Relaxed structures from a DFT study of an adlayer of CH3C on Mo/N-terminated β-Mo2N(001)

They can include metastable forms and reference structures, such as a clean host or a free molecule. Learned potentials proposed many of the starting structures, and made any amorphous part.

A slab (C18H27Mo72N36), relaxed in rev-vdW-DF2 with the first 72 atoms held:
153
Lattice="12.0037 0 0 -3.0009 9.0027 0 0 0 27.5" pbc="T T F"
Mo 1.511 1.5 6
Mo 7.512 1.5 6
Mo -1.49 4.501 6
Mo 4.511 4.501 6
Mo 1.51 7.502 6
Mo 7.512 7.502 6
N 0.01 0 6.094
N 6.012 0 6.094
N 3.011 3.001 6.094
N 9.013 3.001 6.094
N 0.01 6.002 6.094
N 6.012 6.002 6.094
Mo 4.511 1.5 6.189
Mo 10.513 1.5 6.189
Mo 1.511 4.501 6.189
Mo 7.512 4.501 6.189
Mo -1.49 7.502 6.189
Mo 4.511 7.502 6.189
Mo 3.011 0 7.997
Mo 9.013 0 7.997
Mo 0.01 3.001 7.997
Mo 6.012 3.001 7.997
Mo 3.011 6.002 7.997
Mo 9.013 6.002 7.997
N 1.511 1.5 8.091
N 7.512 1.5 8.091
N -1.49 4.501 8.091
N 4.511 4.501 8.091
N 1.51 7.502 8.091
N 7.512 7.502 8.091
Mo 0.01 0 8.185
Mo 6.012 0 8.185
Mo 3.011 3.001 8.185
Mo 9.013 3.001 8.185
Mo 0.01 6.002 8.185
Mo 6.012 6.002 8.185
Mo 4.511 1.5 9.993
Mo 10.513 1.5 9.993
Mo 1.511 4.501 9.993
Mo 7.512 4.501 9.993
Mo -1.49 7.502 9.993
Mo 4.511 7.502 9.993
N 3.011 0 10.088
N 9.013 0 10.088
N 0.01 3.001 10.088
N 6.012 3.001 10.088
N 3.011 6.002 10.088
N 9.013 6.002 10.088
Mo 1.511 1.5 10.182
Mo 7.512 1.5 10.182
Mo -1.49 4.501 10.182
Mo 4.511 4.501 10.182
Mo 1.51 7.502 10.182
Mo 7.512 7.502 10.182
Mo 0.01 0 11.99
Mo 6.012 0 11.99
Mo 3.011 3.001 11.99
Mo 9.013 3.001 11.99
Mo 0.01 6.002 11.99
Mo 6.012 6.002 11.99
N 4.511 1.5 12.084
N 10.513 1.5 12.084
N 1.511 4.501 12.084
N 7.512 4.501 12.084
N -1.49 7.502 12.084
N 4.511 7.502 12.084
Mo 3.011 0 12.178
Mo 9.013 0 12.178
Mo 0.01 3.001 12.178
Mo 6.012 3.001 12.178
Mo 3.011 6.002 12.178
Mo 9.013 6.002 12.178
N 3.009 2.998 14.03
N 9.021 3.018 14.039
Mo 1.513 7.502 14.019
Mo 7.529 7.47 13.987
N 6.037 0.022 14.127
N 11.984 0.006 14.057
Mo -1.454 4.504 14.087
Mo 4.519 4.499 14.098
N 0.033 6.006 14.072
N 6.03 5.987 14.068
Mo 1.479 1.523 14.196
Mo 10.501 1.542 14.221
Mo 4.56 1.551 14.206
Mo 1.51 4.458 14.227
Mo 7.53 4.479 14.21
Mo -1.522 7.47 14.156
Mo 4.494 7.484 14.168
Mo 7.501 1.521 14.304
N 7.488 7.473 16.044
Mo -0.083 8.915 16.043
Mo 5.78 3.129 16.128
Mo 3.102 6.042 16.128
Mo 5.827 6.05 16.1
Mo -0.159 6.096 16.098
Mo 9.131 6.14 16.117
N 1.509 7.447 16.061
Mo -2.776 8.983 16.073
Mo -0.076 3.097 16.187
Mo 3.187 3.079 16.206
Mo 9.357 3.187 16.177
Mo 3.198 8.788 16.192
Mo 5.88 8.868 16.22
N 1.551 1.586 16.325
N 7.612 1.974 16.436
C 4.555 1.303 16.483
C 10.495 1.342 16.502
C 7.576 4.626 16.473
C 1.547 4.553 16.613
N 4.492 4.622 16.997
N -1.398 4.672 16.983
C -1.47 7.568 17.125
C 4.511 7.364 17.191
C 7.514 0.984 17.394
C 4.432 0.646 17.842
C 10.644 0.678 17.862
C 4.476 3.603 17.908
C 10.599 3.695 17.936
C 7.536 5.145 17.9
H 3.478 0.026 17.991
H 11.556 0.023 18.048
C 1.565 5.21 17.99
H 8.41 5.84 18.136
H 2.43 5.935 18.148
H 2.226 8.893 18.125
H 6.809 8.949 18.123
H 6.654 5.785 18.189
H 0.68 5.836 18.266
H 7.59 4.337 18.649
H 4.403 1.38 18.653
H 10.67 1.428 18.663
C 4.526 7.208 18.721
C -1.451 7.622 18.672
C 7.539 1.442 18.831
H 1.68 4.453 18.782
H 8.394 2.131 18.97
H 4.507 6.149 19.014
H -1.472 8.664 19.046
H 6.625 2.009 19.078
H -2.311 7.105 19.137
H -0.549 7.16 19.114
H 5.428 7.643 19.191
H 3.657 7.68 19.218
C 4.557 3.765 19.402
C 10.637 3.965 19.415
H 7.635 0.619 19.548
H 5.476 4.289 19.727
H -0.462 4.517 19.728
H 9.767 4.571 19.737
H 3.698 4.332 19.807
H 4.553 2.791 19.916
H 10.611 3.031 19.997

A slab (C18H27Mo72N36), relaxed in rev-vdW-DF2 with the first 72 atoms held:
153
Lattice="12.0037 0 0 -3.0009 9.0027 0 0 0 27.5" pbc="T T F"
Mo 1.511 1.5 6
Mo 7.512 1.5 6
Mo -1.49 4.501 6
Mo 4.511 4.501 6
Mo 1.51 7.502 6
Mo 7.512 7.502 6
N 0.01 0 6.094
N 6.012 0 6.094
N 3.011 3.001 6.094
N 9.013 3.001 6.094
N 0.01 6.002 6.094
N 6.012 6.002 6.094
Mo 4.511 1.5 6.189
Mo 10.513 1.5 6.189
Mo 1.511 4.501 6.189
Mo 7.512 4.501 6.189
Mo -1.49 7.502 6.189
Mo 4.511 7.502 6.189
Mo 3.011 0 7.997
Mo 9.013 0 7.997
Mo 0.01 3.001 7.997
Mo 6.012 3.001 7.997
Mo 3.011 6.002 7.997
Mo 9.013 6.002 7.997
N 1.511 1.5 8.091
N 7.512 1.5 8.091
N -1.49 4.501 8.091
N 4.511 4.501 8.091
N 1.51 7.502 8.091
N 7.512 7.502 8.091
Mo 0.01 0 8.185
Mo 6.012 0 8.185
Mo 3.011 3.001 8.185
Mo 9.013 3.001 8.185
Mo 0.01 6.002 8.185
Mo 6.012 6.002 8.185
Mo 4.511 1.5 9.993
Mo 10.513 1.5 9.993
Mo 1.511 4.501 9.993
Mo 7.512 4.501 9.993
Mo -1.49 7.502 9.993
Mo 4.511 7.502 9.993
N 3.011 0 10.088
N 9.013 0 10.088
N 0.01 3.001 10.088
N 6.012 3.001 10.088
N 3.011 6.002 10.088
N 9.013 6.002 10.088
Mo 1.511 1.5 10.182
Mo 7.512 1.5 10.182
Mo -1.49 4.501 10.182
Mo 4.511 4.501 10.182
Mo 1.51 7.502 10.182
Mo 7.512 7.502 10.182
Mo 0.01 0 11.99
Mo 6.012 0 11.99
Mo 3.011 3.001 11.99
Mo 9.013 3.001 11.99
Mo 0.01 6.002 11.99
Mo 6.012 6.002 11.99
N 4.511 1.5 12.084
N 10.513 1.5 12.084
N 1.511 4.501 12.084
N 7.512 4.501 12.084
N -1.49 7.502 12.084
N 4.511 7.502 12.084
Mo 3.011 0 12.178
Mo 9.013 0 12.178
Mo 0.01 3.001 12.178
Mo 6.012 3.001 12.178
Mo 3.011 6.002 12.178
Mo 9.013 6.002 12.178
Mo 7.495 1.517 14.024
N 3.035 2.996 14.044
N 8.997 3.002 14.042
Mo 4.556 4.451 14.036
N 6.021 5.997 14.041
Mo 1.513 1.489 14.068
Mo 4.539 1.519 14.138
Mo -1.468 4.436 14.122
N 0.033 5.98 14.108
N -2.987 8.964 14.124
N 3.02 8.967 14.052
Mo 10.539 1.462 14.182
Mo 1.506 4.501 14.19
Mo 7.486 4.53 14.211
Mo 4.491 7.444 14.221
Mo -1.472 7.496 14.182
Mo 1.545 7.506 14.244
Mo 7.554 7.449 14.321
Mo 9.066 0.172 16.038
Mo 3.096 2.97 16.047
Mo 3.086 0.164 16.081
Mo 5.839 0.2 16.084
N 1.461 1.481 16.148
N 7.462 1.609 16.101
Mo -0.084 2.89 16.077
Mo 9.161 2.926 16.07
Mo 5.839 2.968 16.113
Mo 11.914 0.064 16.23
Mo 5.617 5.849 16.195
Mo -0.156 6.011 16.151
Mo 9.078 6.167 16.152
N 10.447 4.54 16.333
Mo 3.018 5.85 16.274
C 7.475 4.508 16.523
N 7.095 7.366 16.483
N 1.568 7.652 16.549
C 4.428 7.698 16.468
C 1.431 4.314 16.655
C -1.35 7.644 16.76
N 4.442 4.316 17.037
C 4.454 1.54 17.085
C 10.487 1.515 17.16
C 1.438 6.71 17.538
C 8.068 7.444 17.483
C 4.499 8.338 17.827
C 7.707 3.955 17.928
C 4.425 5.335 17.944
H 8.418 0.008 17.988
H 6.662 0.056 18.101
H 0.324 2.974 18.063
H 8.576 3.234 18.07
C 1.015 3.883 18.06
C -1.315 8.335 18.114
H 2.582 0.006 18.238
H 0.826 0.014 18.337
H 6.85 3.349 18.316
C 4.394 1.664 18.622
H 0.448 4.636 18.633
H 4.551 7.595 18.633
C 10.434 1.695 18.697
H 1.86 3.518 18.672
H 7.923 4.742 18.669
C 7.632 7.34 18.919
H -1.272 7.612 18.945
H 3.443 2.105 18.978
H 5.194 2.305 19.03
H 10.473 2.76 18.995
H 6.922 6.499 19.024
C 1.553 7.021 19.006
H 4.488 0.686 19.125
H 9.508 1.293 19.149
H 11.273 1.2 19.221
H 2.444 7.633 19.222
H 7.111 8.239 19.284
C 4.371 5.119 19.428
H 0.685 7.556 19.423
H 1.663 6.092 19.58
H 8.489 7.162 19.586
H 3.497 4.518 19.74
H 5.274 4.583 19.78
H 4.325 6.069 19.982

A slab (C20H30Mo72N36), relaxed in rev-vdW-DF2 with the first 72 atoms held:
158
Lattice="12.0037 0 0 -3.0009 9.0027 0 0 0 27.5" pbc="T T F"
Mo 1.511 1.5 6
Mo 7.512 1.5 6
Mo -1.49 4.501 6
Mo 4.511 4.501 6
Mo 1.51 7.502 6
Mo 7.512 7.502 6
N 0.01 0 6.094
N 6.012 0 6.094
N 3.011 3.001 6.094
N 9.013 3.001 6.094
N 0.01 6.002 6.094
N 6.012 6.002 6.094
Mo 4.511 1.5 6.189
Mo 10.513 1.5 6.189
Mo 1.511 4.501 6.189
Mo 7.512 4.501 6.189
Mo -1.49 7.502 6.189
Mo 4.511 7.502 6.189
Mo 3.011 0 7.997
Mo 9.013 0 7.997
Mo 0.01 3.001 7.997
Mo 6.012 3.001 7.997
Mo 3.011 6.002 7.997
Mo 9.013 6.002 7.997
N 1.511 1.5 8.091
N 7.512 1.5 8.091
N -1.49 4.501 8.091
N 4.511 4.501 8.091
N 1.51 7.502 8.091
N 7.512 7.502 8.091
Mo 0.01 0 8.185
Mo 6.012 0 8.185
Mo 3.011 3.001 8.185
Mo 9.013 3.001 8.185
Mo 0.01 6.002 8.185
Mo 6.012 6.002 8.185
Mo 4.511 1.5 9.993
Mo 10.513 1.5 9.993
Mo 1.511 4.501 9.993
Mo 7.512 4.501 9.993
Mo -1.49 7.502 9.993
Mo 4.511 7.502 9.993
N 3.011 0 10.088
N 9.013 0 10.088
N 0.01 3.001 10.088
N 6.012 3.001 10.088
N 3.011 6.002 10.088
N 9.013 6.002 10.088
Mo 1.511 1.5 10.182
Mo 7.512 1.5 10.182
Mo -1.49 4.501 10.182
Mo 4.511 4.501 10.182
Mo 1.51 7.502 10.182
Mo 7.512 7.502 10.182
Mo 0.01 0 11.99
Mo 6.012 0 11.99
Mo 3.011 3.001 11.99
Mo 9.013 3.001 11.99
Mo 0.01 6.002 11.99
Mo 6.012 6.002 11.99
N 4.511 1.5 12.084
N 10.513 1.5 12.084
N 1.511 4.501 12.084
N 7.512 4.501 12.084
N -1.49 7.502 12.084
N 4.511 7.502 12.084
Mo 3.011 0 12.178
Mo 9.013 0 12.178
Mo 0.01 3.001 12.178
Mo 6.012 3.001 12.178
Mo 3.011 6.002 12.178
Mo 9.013 6.002 12.178
Mo 1.491 1.506 13.965
Mo 7.509 1.509 14.013
Mo -1.472 4.423 14.015
N 6.017 5.976 14.036
N 2.999 8.971 14.044
Mo 4.533 1.551 14.14
N 2.999 3.007 14.068
N 8.997 2.996 14.061
Mo 4.544 4.453 14.066
N 0.015 5.977 14.062
N -2.983 8.957 14.106
Mo 10.52 1.456 14.174
Mo 1.45 4.49 14.247
Mo -1.5 7.404 14.225
Mo 1.515 7.511 14.25
Mo 4.497 7.475 14.208
Mo 7.51 7.479 14.241
Mo 7.516 4.543 14.26
Mo 3.144 0.189 16.037
Mo 9.049 0.181 16.044
N 1.462 1.476 16.006
Mo 5.839 0.197 16.065
N 7.484 1.611 16.072
Mo -0.111 2.86 16.1
Mo 9.191 2.934 16.093
Mo 3.164 2.958 16.101
Mo 5.886 2.965 16.125
Mo 11.873 0.048 16.187
Mo 5.626 5.894 16.174
Mo 9.294 5.95 16.227
Mo -0.085 5.873 16.259
Mo 3.042 5.906 16.267
N 7.118 7.431 16.401
C 7.468 4.509 16.532
N 1.566 7.639 16.537
C -1.324 7.701 16.499
C 4.428 7.713 16.476
C 1.448 4.297 16.575
N 10.505 4.337 16.951
N 4.458 4.353 17.014
C 4.489 1.546 17.141
C 10.485 1.456 17.156
C 8.116 7.346 17.359
C 1.47 6.729 17.564
C -1.36 8.398 17.842
C 4.514 8.356 17.838
C 1.476 3.627 17.946
C 7.471 3.864 17.912
C -1.436 5.335 17.884
C 4.44 5.367 17.931
H 8.431 0.027 17.992
H 2.525 0.088 18.022
H 0.777 0.105 18.067
H 6.678 0.061 18.112
H 0.606 2.919 18.131
H 6.601 3.141 18.099
H 2.353 2.959 18.178
H 8.351 3.214 18.179
H 4.581 7.611 18.64
C 4.506 1.64 18.681
C 10.452 1.655 18.687
H 1.435 4.375 18.749
H 7.391 4.605 18.723
H -1.362 7.676 18.665
C 7.706 7.319 18.807
H 4.561 2.687 19.02
H 10.517 2.719 18.961
H 7.048 6.449 18.989
C 1.5 7.124 19.011
H 5.367 1.124 19.144
H 7.131 8.206 19.112
H 11.285 1.149 19.21
H 3.608 1.209 19.165
H 9.522 1.281 19.159
H 2.415 7.683 19.271
H 0.645 7.751 19.313
C -1.448 5.16 19.372
C 4.35 5.181 19.418
H 8.576 7.236 19.474
H 1.48 6.229 19.65
H -0.612 4.531 19.732
H 3.478 4.575 19.727
H 9.617 4.696 19.732
H 5.252 4.678 19.817
H -1.355 6.127 19.888
H 4.27 6.146 19.943

A slab (C20H30Mo72N36), relaxed in rev-vdW-DF2 with the first 72 atoms held:
158
Lattice="12.0037 0 0 -3.0009 9.0027 0 0 0 27.5" pbc="T T F"
Mo 1.511 1.5 6
Mo 7.512 1.5 6
Mo -1.49 4.501 6
Mo 4.511 4.501 6
Mo 1.51 7.502 6
Mo 7.512 7.502 6
N 0.01 0 6.094
N 6.012 0 6.094
N 3.011 3.001 6.094
N 9.013 3.001 6.094
N 0.01 6.002 6.094
N 6.012 6.002 6.094
Mo 4.511 1.5 6.189
Mo 10.513 1.5 6.189
Mo 1.511 4.501 6.189
Mo 7.512 4.501 6.189
Mo -1.49 7.502 6.189
Mo 4.511 7.502 6.189
Mo 3.011 0 7.997
Mo 9.013 0 7.997
Mo 0.01 3.001 7.997
Mo 6.012 3.001 7.997
Mo 3.011 6.002 7.997
Mo 9.013 6.002 7.997
N 1.511 1.5 8.091
N 7.512 1.5 8.091
N -1.49 4.501 8.091
N 4.511 4.501 8.091
N 1.51 7.502 8.091
N 7.512 7.502 8.091
Mo 0.01 0 8.185
Mo 6.012 0 8.185
Mo 3.011 3.001 8.185
Mo 9.013 3.001 8.185
Mo 0.01 6.002 8.185
Mo 6.012 6.002 8.185
Mo 4.511 1.5 9.993
Mo 10.513 1.5 9.993
Mo 1.511 4.501 9.993
Mo 7.512 4.501 9.993
Mo -1.49 7.502 9.993
Mo 4.511 7.502 9.993
N 3.011 0 10.088
N 9.013 0 10.088
N 0.01 3.001 10.088
N 6.012 3.001 10.088
N 3.011 6.002 10.088
N 9.013 6.002 10.088
Mo 1.511 1.5 10.182
Mo 7.512 1.5 10.182
Mo -1.49 4.501 10.182
Mo 4.511 4.501 10.182
Mo 1.51 7.502 10.182
Mo 7.512 7.502 10.182
Mo 0.01 0 11.99
Mo 6.012 0 11.99
Mo 3.011 3.001 11.99
Mo 9.013 3.001 11.99
Mo 0.01 6.002 11.99
Mo 6.012 6.002 11.99
N 4.511 1.5 12.084
N 10.513 1.5 12.084
N 1.511 4.501 12.084
N 7.512 4.501 12.084
N -1.49 7.502 12.084
N 4.511 7.502 12.084
Mo 3.011 0 12.178
Mo 9.013 0 12.178
Mo 0.01 3.001 12.178
Mo 6.012 3.001 12.178
Mo 3.011 6.002 12.178
Mo 9.013 6.002 12.178
Mo 1.509 1.492 14.001
Mo 7.511 1.492 14.002
Mo 4.496 1.494 14.148
Mo 10.498 1.493 14.148
N 2.985 3.005 14.059
N 8.987 3.005 14.059
Mo 4.516 4.445 14.078
Mo 10.518 4.445 14.078
N 0.003 5.986 14.065
N 6.004 5.985 14.065
N 3.006 8.966 14.053
N 9.007 8.965 14.053
Mo 1.482 4.529 14.243
Mo 7.484 4.529 14.243
Mo -1.474 7.45 14.243
Mo 4.529 7.451 14.242
Mo 1.507 7.512 14.25
Mo 7.509 7.512 14.251
N 1.503 1.545 16.038
N 7.505 1.545 16.038
Mo 5.845 0.137 16.082
Mo 11.846 0.136 16.082
Mo 3.111 0.171 16.082
Mo 9.113 0.171 16.082
Mo -0.109 2.901 16.113
Mo 3.2 2.928 16.088
Mo 5.893 2.902 16.113
Mo 9.201 2.927 16.088
Mo 3.163 5.948 16.265
Mo 9.165 5.948 16.265
Mo -0.21 5.954 16.253
Mo 5.791 5.954 16.253
C 1.489 4.372 16.474
C 7.491 4.372 16.474
N 1.538 7.576 16.535
N 7.54 7.576 16.536
C -1.468 7.725 16.552
C 4.533 7.725 16.552
N 4.504 4.332 16.959
N 10.506 4.331 16.959
C 4.51 1.511 17.153
C 10.513 1.511 17.153
C 1.463 6.682 17.562
C 7.465 6.682 17.562
C 1.486 3.733 17.856
C 7.487 3.734 17.856
C -1.512 5.343 17.875
C 4.489 5.344 17.875
C -1.535 8.423 17.895
C 4.468 8.423 17.895
H 0.58 0.105 18.08
H 2.33 0.129 18.094
H 6.583 0.106 18.08
H 8.333 0.13 18.093
H 0.603 3.029 18.055
H 6.603 3.03 18.055
H 2.349 3.053 18.115
H 8.349 3.053 18.115
C 4.502 1.616 18.694
C 10.506 1.614 18.693
H 1.438 4.487 18.651
H 7.438 4.487 18.651
H -1.55 7.7 18.718
H 4.454 7.701 18.719
H 10.32 2.647 19.029
H 4.339 2.653 19.028
C 1.46 7.103 19.003
C 7.462 7.101 19.004
H 3.717 1.004 19.176
H 9.738 0.983 19.177
H 5.454 1.298 19.163
H 11.467 1.319 19.159
H 0.558 7.676 19.278
H 2.332 7.728 19.26
H 6.556 7.666 19.282
H 8.329 7.734 19.259
C -1.515 5.169 19.364
C 4.485 5.171 19.364
H -0.643 4.585 19.715
H 3.579 4.645 19.72
H 5.36 4.593 19.716
H 9.58 4.647 19.72
H 1.488 6.224 19.666
H 7.502 6.223 19.666
H -1.482 6.137 19.886
H 4.513 6.14 19.885

A slab (C20H30Mo72N36), relaxed in rev-vdW-DF2 with the first 72 atoms held:
158
Lattice="12.0037 0 0 -3.0009 9.0027 0 0 0 27.5" pbc="T T F"
Mo 1.511 1.5 6
Mo 7.512 1.5 6
Mo -1.49 4.501 6
Mo 4.511 4.501 6
Mo 1.51 7.502 6
Mo 7.512 7.502 6
N 0.01 0 6.094
N 6.012 0 6.094
N 3.011 3.001 6.094
N 9.013 3.001 6.094
N 0.01 6.002 6.094
N 6.012 6.002 6.094
Mo 4.511 1.5 6.189
Mo 10.513 1.5 6.189
Mo 1.511 4.501 6.189
Mo 7.512 4.501 6.189
Mo -1.49 7.502 6.189
Mo 4.511 7.502 6.189
Mo 3.011 0 7.997
Mo 9.013 0 7.997
Mo 0.01 3.001 7.997
Mo 6.012 3.001 7.997
Mo 3.011 6.002 7.997
Mo 9.013 6.002 7.997
N 1.511 1.5 8.091
N 7.512 1.5 8.091
N -1.49 4.501 8.091
N 4.511 4.501 8.091
N 1.51 7.502 8.091
N 7.512 7.502 8.091
Mo 0.01 0 8.185
Mo 6.012 0 8.185
Mo 3.011 3.001 8.185
Mo 9.013 3.001 8.185
Mo 0.01 6.002 8.185
Mo 6.012 6.002 8.185
Mo 4.511 1.5 9.993
Mo 10.513 1.5 9.993
Mo 1.511 4.501 9.993
Mo 7.512 4.501 9.993
Mo -1.49 7.502 9.993
Mo 4.511 7.502 9.993
N 3.011 0 10.088
N 9.013 0 10.088
N 0.01 3.001 10.088
N 6.012 3.001 10.088
N 3.011 6.002 10.088
N 9.013 6.002 10.088
Mo 1.511 1.5 10.182
Mo 7.512 1.5 10.182
Mo -1.49 4.501 10.182
Mo 4.511 4.501 10.182
Mo 1.51 7.502 10.182
Mo 7.512 7.502 10.182
Mo 0.01 0 11.99
Mo 6.012 0 11.99
Mo 3.011 3.001 11.99
Mo 9.013 3.001 11.99
Mo 0.01 6.002 11.99
Mo 6.012 6.002 11.99
N 4.511 1.5 12.084
N 10.513 1.5 12.084
N 1.511 4.501 12.084
N 7.512 4.501 12.084
N -1.49 7.502 12.084
N 4.511 7.502 12.084
Mo 3.011 0 12.178
Mo 9.013 0 12.178
Mo 0.01 3.001 12.178
Mo 6.012 3.001 12.178
Mo 3.011 6.002 12.178
Mo 9.013 6.002 12.178
N 3.007 3.025 14.031
N 9.005 3.029 14.029
Mo 10.482 4.551 14.036
Mo 1.512 7.476 14.002
Mo 7.537 7.489 13.956
N -0.007 0.044 14.099
N 6.017 0.015 14.103
Mo 4.521 4.521 14.072
N 0.008 5.999 14.062
N 6.031 6.018 14.069
Mo 1.499 1.524 14.217
Mo 4.545 1.536 14.188
Mo 7.492 1.522 14.243
Mo 10.511 1.558 14.227
Mo 7.543 4.514 14.205
Mo -1.531 7.506 14.174
Mo 4.473 7.466 14.154
Mo 1.498 4.448 14.261
N 7.522 7.521 16.012
Mo -0.035 8.831 16.009
Mo 5.863 3.184 16.105
Mo 3.123 6.023 16.132
Mo 5.855 6.05 16.093
Mo -0.147 6.073 16.095
Mo 9.129 6.138 16.099
N 1.53 7.401 16.057
Mo 3.31 3.16 16.165
Mo 9.289 3.234 16.17
Mo 3.186 8.772 16.16
Mo 5.824 8.866 16.175
Mo -2.872 8.957 16.183
Mo -0.163 3.065 16.252
C 4.613 1.319 16.426
N 1.9 1.589 16.409
N 7.612 1.951 16.365
C 10.369 1.328 16.488
C 1.557 4.503 16.632
C 7.583 4.649 16.569
N 4.544 4.649 17.022
N -1.409 4.675 17.01
C -1.466 7.546 17.139
C 4.518 7.369 17.183
C 7.474 0.991 17.348
C 0.925 1.609 17.391
C 10.422 0.624 17.836
C 4.466 0.68 17.782
H 3.512 0.056 17.934
C 4.572 3.619 17.919
C 10.519 3.676 17.94
C 1.555 5.218 17.98
C 7.544 5.255 17.972
H 6.573 8.889 18.039
H 2.418 5.947 18.132
H 2.26 8.927 18.08
H 8.314 8.953 18.067
H 0.67 5.862 18.228
H 6.662 5.903 18.227
H 8.413 5.954 18.181
H 4.43 1.417 18.593
H 10.391 1.344 18.661
C 4.513 7.222 18.714
C -1.43 7.359 18.671
C 7.509 1.466 18.778
C 1.353 1.661 18.832
H 1.65 4.503 18.812
H 7.59 4.476 18.75
H 8.297 2.236 18.876
H 1.965 2.567 18.996
H 4.464 6.165 19.013
H -1.516 6.298 18.951
H 1.971 0.805 19.142
H 6.559 1.944 19.064
H -0.491 7.716 19.138
H 5.418 7.635 19.199
H 3.65 7.718 19.197
H -2.25 7.884 19.194
C 4.637 3.776 19.414
C 10.601 3.851 19.428
H 7.715 0.661 19.494
H 0.487 1.707 19.507
H -0.471 4.346 19.758
H 3.755 4.316 19.81
H 5.535 4.325 19.755
H 9.755 4.451 19.817
H 4.653 2.8 19.924
H 10.555 2.881 19.948

A slab (C20H30Mo72N36), relaxed in rev-vdW-DF2 with the first 72 atoms held:
158
Lattice="12.0037 0 0 -3.0009 9.0027 0 0 0 27.5" pbc="T T F"
Mo 1.511 1.5 6
Mo 7.512 1.5 6
Mo -1.49 4.501 6
Mo 4.511 4.501 6
Mo 1.51 7.502 6
Mo 7.512 7.502 6
N 0.01 0 6.094
N 6.012 0 6.094
N 3.011 3.001 6.094
N 9.013 3.001 6.094
N 0.01 6.002 6.094
N 6.012 6.002 6.094
Mo 4.511 1.5 6.189
Mo 10.513 1.5 6.189
Mo 1.511 4.501 6.189
Mo 7.512 4.501 6.189
Mo -1.49 7.502 6.189
Mo 4.511 7.502 6.189
Mo 3.011 0 7.997
Mo 9.013 0 7.997
Mo 0.01 3.001 7.997
Mo 6.012 3.001 7.997
Mo 3.011 6.002 7.997
Mo 9.013 6.002 7.997
N 1.511 1.5 8.091
N 7.512 1.5 8.091
N -1.49 4.501 8.091
N 4.511 4.501 8.091
N 1.51 7.502 8.091
N 7.512 7.502 8.091
Mo 0.01 0 8.185
Mo 6.012 0 8.185
Mo 3.011 3.001 8.185
Mo 9.013 3.001 8.185
Mo 0.01 6.002 8.185
Mo 6.012 6.002 8.185
Mo 4.511 1.5 9.993
Mo 10.513 1.5 9.993
Mo 1.511 4.501 9.993
Mo 7.512 4.501 9.993
Mo -1.49 7.502 9.993
Mo 4.511 7.502 9.993
N 3.011 0 10.088
N 9.013 0 10.088
N 0.01 3.001 10.088
N 6.012 3.001 10.088
N 3.011 6.002 10.088
N 9.013 6.002 10.088
Mo 1.511 1.5 10.182
Mo 7.512 1.5 10.182
Mo -1.49 4.501 10.182
Mo 4.511 4.501 10.182
Mo 1.51 7.502 10.182
Mo 7.512 7.502 10.182
Mo 0.01 0 11.99
Mo 6.012 0 11.99
Mo 3.011 3.001 11.99
Mo 9.013 3.001 11.99
Mo 0.01 6.002 11.99
Mo 6.012 6.002 11.99
N 4.511 1.5 12.084
N 10.513 1.5 12.084
N 1.511 4.501 12.084
N 7.512 4.501 12.084
N -1.49 7.502 12.084
N 4.511 7.502 12.084
Mo 3.011 0 12.178
Mo 9.013 0 12.178
Mo 0.01 3.001 12.178
Mo 6.012 3.001 12.178
Mo 3.011 6.002 12.178
Mo 9.013 6.002 12.178
N 3.012 3.015 14.036
N 9.014 3.015 14.036
Mo 1.526 7.473 13.981
Mo 7.528 7.473 13.981
N -0.003 0.017 14.104
N 5.999 0.017 14.104
Mo -1.46 4.508 14.075
Mo 4.542 4.507 14.075
N 0.028 6.007 14.06
N 6.03 6.007 14.059
Mo 1.471 1.518 14.25
Mo 4.529 1.547 14.217
Mo 10.53 1.547 14.217
Mo 1.527 4.479 14.207
Mo 7.528 4.479 14.207
Mo -1.527 7.479 14.159
Mo 4.474 7.479 14.159
Mo 7.473 1.519 14.251
N 1.464 7.464 16.037
N 7.465 7.463 16.037
Mo -0.132 3.174 16.135
Mo 5.869 3.174 16.135
Mo -0.166 6.074 16.082
Mo 3.098 6.079 16.12
Mo 5.835 6.074 16.082
Mo 9.1 6.079 16.119
Mo 3.32 3.235 16.171
Mo 9.322 3.234 16.17
Mo -2.838 8.816 16.165
Mo 3.164 8.816 16.165
Mo -0.155 8.913 16.191
Mo 5.847 8.913 16.191
N 1.705 1.915 16.352
N 7.706 1.916 16.354
C 4.539 1.345 16.458
C 10.541 1.345 16.458
C 1.567 4.599 16.596
C 7.569 4.599 16.594
N -1.417 4.68 17.029
N 4.584 4.68 17.029
C -1.493 7.403 17.171
C 4.508 7.403 17.17
C 1.462 1.014 17.364
C 7.465 1.013 17.364
C 4.52 0.661 17.81
C 10.522 0.661 17.81
C 4.567 3.66 17.936
C 10.569 3.66 17.935
C 1.553 5.237 17.984
C 7.556 5.235 17.983
H 0.604 9.001 18.028
H 6.607 9.001 18.028
H 2.349 8.92 18.053
H 8.351 8.92 18.052
H 2.405 5.972 18.154
H 8.407 5.97 18.153
H 6.66 5.848 18.256
H 0.657 5.851 18.256
H 4.538 1.383 18.635
H 10.541 1.383 18.634
C 4.52 7.249 18.702
C -1.482 7.25 18.702
C 1.542 1.502 18.788
C 7.544 1.501 18.789
H 1.67 4.478 18.775
H 7.674 4.475 18.774
H 2.36 2.243 18.862
H 8.363 2.24 18.866
H -1.538 6.193 18.998
H 4.467 6.192 18.997
H 0.615 2.012 19.095
H 6.617 2.012 19.095
H -0.565 7.652 19.175
H 5.436 7.652 19.174
H -2.332 7.753 19.199
H 3.669 7.75 19.199
C 4.648 3.813 19.43
C 10.65 3.813 19.43
H 1.736 0.694 19.503
H 7.736 0.691 19.504
H -0.448 4.352 19.765
H 3.774 4.359 19.836
H 5.553 4.353 19.765
H 9.776 4.358 19.836
H 4.659 2.835 19.936
H 10.661 2.834 19.935
